Relaxed surfaces of PaCaSb2 (I41/amd)

Miller indices refer to the conventional cell with roughly a = 6.3 Å, c = 12.8 Å. A slab's termination, or an adsorbate's site, needn't be the most stable one. Unless it was free, the lattice is the bulk crystal's, which may come from another functional.

A (100) slab (8 Ca, 8 Pa and 16 Sb atoms, net moment 8 μB), relaxed in r2SCAN:
32
Lattice="6.3237 0 0 0 12.8024 0 0 0 24.9855" pbc="T T F"
Sb 3.162 0.102 7.585
Sb 0 3.099 7.585
Sb 3.162 6.282 7.727
Sb 0 9.721 7.727
Ca 0 6.414 7.801
Ca 3.162 9.589 7.801
Pa 3.162 3.216 7.908
Pa 0 12.787 7.908
Ca 0 3.212 10.852
Sb 3.162 3.28 10.95
Pa 3.162 6.421 10.857
Pa 0 9.582 10.857
Sb 0 12.724 10.95
Ca 3.162 12.792 10.852
Sb 0 6.478 10.955
Sb 3.162 9.525 10.955
Sb 3.162 0.077 14.03
Sb 0 3.124 14.03
Sb 3.162 6.322 14.036
Sb 0 9.681 14.036
Pa 0 0.02 14.129
Pa 3.162 3.18 14.129
Ca 0 6.39 14.134
Ca 3.162 9.613 14.134
Pa 3.162 6.386 17.077
Pa 0 9.617 17.077
Ca 3.162 0.012 17.184
Ca 0 3.188 17.184
Sb 3.162 3.32 17.259
Sb 0 12.683 17.259
Sb 0 6.503 17.401
Sb 3.162 9.5 17.401

A (001) slab (4 Ca, 4 Pa and 8 Sb atoms, net moment 4 μB), relaxed in r2SCAN:
16
Lattice="6.3237 0 0 0 6.3237 0 0 0 25.2725" pbc="T T F"
Sb 0 0 7.62
Pa 0 3.162 7.918
Sb 3.162 3.162 7.878
Ca 3.162 0 7.956
Ca 0 0 10.967
Sb 0 3.162 10.97
Pa 3.162 3.162 11.017
Sb 3.162 0 11.155
Sb 3.162 3.162 14.117
Sb 0 0 14.302
Pa 3.162 0 14.255
Ca 0 3.162 14.305
Ca 3.162 3.162 17.316
Pa 0 0 17.354
Sb 3.162 0 17.395
Sb 0 3.162 17.652

A (101) slab (4 Ca, 4 Pa and 8 Sb atoms, net moment 4 μB), relaxed in r2SCAN:
16
Lattice="6.3237 0 0 -3.1618 7.1395 0 0 0 25.422" pbc="T T F"
Sb 3.162 1.638 7.778
Ca 0 1.673 7.915
Sb 0 4.495 9.088
Pa 3.162 4.215 9.366
Pa 3.162 0.095 10.474
Sb 3.162 7.111 10.53
Ca 0 2.944 11.975
Sb 3.162 2.83 12.062
Ca 3.162 5.804 13.447
Sb 0 5.917 13.36
Pa 3.162 1.513 14.948
Sb 0 1.636 14.892
Pa 0 4.532 16.056
Sb 3.162 4.252 16.334
Ca 3.162 7.074 17.507
Sb 0 7.109 17.644
